Relaxed surfaces of CsFeAlH6 (P-3m1)

Miller indices refer to the conventional cell with roughly a = 6.2 Å, c = 8.7 Å. A slab's termination, or an adsorbate's site, needn't be the most stable one. Unless it was free, the lattice is the bulk crystal's, which may come from another functional.

A (10-10) slab (4 Al, 4 Cs, 4 Fe and 24 H atoms), relaxed in r2SCAN+rVV10:
36
Lattice="6.363 0 0 0 8.6652 0 0 0 25.5642" pbc="T T F"
Cs 0 7.17 8.384
H 3.182 3.362 8.599
H 3.182 7.664 8.718
H 2.034 0.76 9.347
H 4.329 0.76 9.347
H 2.04 5.16 9.302
H 4.323 5.16 9.302
Al 3.182 2.083 9.876
Fe 3.182 4.233 9.941
Al 3.182 6.375 10.026
Fe 3.182 8.561 10.032
H 2.041 3.322 10.569
H 4.322 3.322 10.569
H 2.044 7.675 10.722
H 4.319 7.675 10.722
H 3.182 0.845 11.305
H 3.182 5.092 11.297
Cs 0 1.606 11.878
Cs 3.182 7.059 13.686
H 0 3.574 14.267
H 0 7.82 14.259
H 1.137 0.991 14.842
H 5.226 0.991 14.842
H 1.14 5.343 14.995
H 5.223 5.343 14.995
Fe 0 0.104 15.533
Al 0 2.29 15.538
Fe 0 4.432 15.623
Al 0 6.582 15.689
H 1.148 7.905 16.218
H 5.215 7.905 16.218
H 1.142 3.505 16.262
H 5.221 3.505 16.262
H 0 1.001 16.846
H 0 5.303 16.966
Cs 3.182 1.495 17.18

A (11-20) slab (8 Al, 8 Cs, 8 Fe and 48 H atoms), relaxed in r2SCAN+rVV10:
72
Lattice="8.6652 0 0 0 11.021 0 0 0 28.2134" pbc="T T F"
H 3.467 0.695 8.172
H 5.198 10.326 8.172
H 7.802 0.627 8.299
H 0.864 10.394 8.299
Fe 4.333 0 9.328
Al 2.184 0.111 9.285
H 5.28 1.275 9.322
H 3.385 9.746 9.322
Al 6.481 10.91 9.285
Cs 7.145 3.423 9.426
Cs 1.52 7.598 9.426
Fe 0 0 9.475
H 0.85 1.356 9.473
H 7.815 9.665 9.473
H 3.451 0.696 10.464
H 5.214 10.325 10.464
H 7.71 0.612 10.591
H 0.955 10.409 10.591
H 5.25 4.865 11.233
H 3.416 6.156 11.233
H 0.883 4.837 11.255
H 7.782 6.184 11.255
H 3.445 4.181 12.369
H 7.763 4.199 12.416
Fe 0 5.511 12.399
Al 2.187 5.485 12.396
Fe 4.333 5.511 12.372
Al 6.478 5.536 12.396
H 0.902 6.822 12.416
H 5.22 6.84 12.369
Cs 1.617 1.751 12.562
Cs 7.049 9.27 12.562
H 0.888 4.843 13.544
H 5.227 4.857 13.517
H 3.438 6.164 13.517
H 7.778 6.178 13.544
H 3.438 0.654 14.697
H 7.778 0.668 14.67
H 0.888 10.353 14.67
H 5.227 10.367 14.697
Cs 7.049 3.759 15.652
Cs 1.617 7.262 15.652
Fe 0 0 15.814
Fe 4.333 0 15.841
Al 6.478 0.026 15.817
H 0.902 1.311 15.797
H 5.22 1.329 15.845
H 3.445 9.692 15.845
H 7.763 9.71 15.797
Al 2.187 10.995 15.817
H 3.416 0.645 16.981
H 7.782 0.673 16.958
H 0.883 10.348 16.958
H 5.25 10.376 16.981
H 0.955 4.898 17.623
H 7.71 6.123 17.623
H 5.214 4.815 17.749
H 3.451 6.206 17.749
H 7.815 4.155 18.74
Fe 0 5.511 18.738
H 0.85 6.866 18.74
Cs 1.52 2.088 18.787
Cs 7.145 8.934 18.787
H 3.385 4.236 18.892
Al 6.481 5.399 18.929
Fe 4.333 5.511 18.886
Al 2.184 5.622 18.929
H 5.28 6.785 18.892
H 0.864 4.884 19.915
H 7.802 6.137 19.915
H 5.198 4.815 20.041
H 3.467 6.206 20.041
